Relaxed crystal structures

Rb5Cd2Tl11 (Amm2), relaxed in r2SCAN:
{"group": "Amm2", "cell": {"a": 5.695, "b": 17.786, "c": 13.062}, "sites": [["Rb", "2a", 0, 0, 0], ["Rb", "4d", 0, 0.192, 0.2164], ["Rb", "4e", 0.5, 0.1904, 0.9265], ["Cd", "4c", 0.2505, 0, 0.569], ["Tl", "2a", 0, 0, 0.3441], ["Tl", "2b", 0.5, 0, 0.1935], ["Tl", "2b", 0.5, 0, 0.7981], ["Tl", "4d", 0, 0.0983, 0.7468], ["Tl", "4d", 0, 0.1602, 0.4989], ["Tl", "4e", 0.5, 0.1026, 0.3878], ["Tl", "4e", 0.5, 0.1581, 0.6378]]}

RbCd2Tl2 (I4/mmm), relaxed in r2SCAN:
{"group": "I4/mmm", "cell": {"a": 5.065, "c": 12.603}, "sites": [["Rb", "2a", 0, 0, 0], ["Cd", "4d", 0, 0.5, 0.25], ["Tl", "4e", 0, 0, 0.3748]]}

CsCdTl3 (I-4m2), relaxed in r2SCAN:
{"group": "I-4m2", "cell": {"a": 5.238, "c": 12.891}, "sites": [["Cs", "2a", 0, 0, 0], ["Cd", "2c", 0, 0.5, 0.25], ["Tl", "2d", 0, 0.5, 0.75], ["Tl", "4e", 0, 0, 0.3774]]}

CsTl4 (I4/mmm), relaxed in r2SCAN:
{"group": "I4/mmm", "cell": {"a": 5.352, "c": 12.827}, "sites": [["Cs", "2a", 0, 0, 0], ["Tl", "4d", 0, 0.5, 0.25], ["Tl", "4e", 0, 0, 0.3801]]}

Cs2CdTl7 (P42/mcm), relaxed in r2SCAN:
{"group": "P4_2/mcm", "cell": {"a": 7.543, "c": 12.729}, "sites": [["Cs", "4i", 0.255, 0.255, 0], ["Cd", "2b", 0, 0, 0.25], ["Tl", "2d", 0.5, 0.5, 0.25], ["Tl", "4e", 0, 0.5, 0.25], ["Tl", "8o", 0.2425, 0.2425, 0.3775]]}

CsCdTl3 (P4/nmm), relaxed in r2SCAN:
{"group": "P4/nmm", "origin": 2, "cell": {"a": 5.245, "c": 12.843}, "sites": [["Cs", "2c", 0.25, 0.25, 0.7525], ["Cd", "2a", 0.75, 0.25, 0], ["Tl", "2b", 0.75, 0.25, 0.5], ["Tl", "2c", 0.25, 0.25, 0.1159], ["Tl", "2c", 0.25, 0.25, 0.3632]]}

CsCdTl3 (I4mm), relaxed in r2SCAN:
{"group": "I4mm", "cell": {"a": 5.293, "c": 12.704}, "sites": [["Cs", "2a", 0, 0, 0], ["Tl", "4b", 0, 0.5, 0.2533], ["Cd", "2a", 0, 0, 0.3758], ["Tl", "2a", 0, 0, 0.6161]]}

CsCdTl3 (P4/mmm), relaxed in r2SCAN:
{"group": "P4/mmm", "cell": {"a": 5.289, "c": 12.733}, "sites": [["Cs", "1a", 0, 0, 0], ["Cs", "1d", 0.5, 0.5, 0.5], ["Tl", "4i", 0, 0.5, 0.2426], ["Cd", "2h", 0.5, 0.5, 0.1168], ["Tl", "2g", 0, 0, 0.377]]}

Cs2CdTl7 (P4mm), relaxed in r2SCAN:
{"group": "P4mm", "cell": {"a": 5.33, "c": 12.744}, "sites": [["Cs", "1a", 0, 0, 0], ["Cs", "1b", 0.5, 0.5, 0.498], ["Tl", "1b", 0.5, 0.5, 0.1229], ["Tl", "2c", 0.5, 0, 0.2546], ["Cd", "1a", 0, 0, 0.3732], ["Tl", "1a", 0, 0, 0.6114], ["Tl", "2c", 0.5, 0, 0.7465], ["Tl", "1b", 0.5, 0.5, 0.8792]]}

Cs3Cd2Tl10 (I4mm), relaxed in r2SCAN:
{"group": "I4mm", "cell": {"a": 5.319, "c": 38.168}, "sites": [["Cs", "2a", 0, 0, 0], ["Cs", "2a", 0, 0, 0.3327], ["Cs", "2a", 0, 0, 0.6669], ["Cd", "2a", 0, 0, 0.1255], ["Cd", "2a", 0, 0, 0.791], ["Tl", "2a", 0, 0, 0.2056], ["Tl", "2a", 0, 0, 0.8702], ["Tl", "2a", 0, 0, 0.4598], ["Tl", "2a", 0, 0, 0.5411], ["Tl", "4b", 0, 0.5, 0.0854], ["Tl", "4b", 0, 0.5, 0.2508], ["Tl", "4b", 0, 0.5, 0.4155]]}
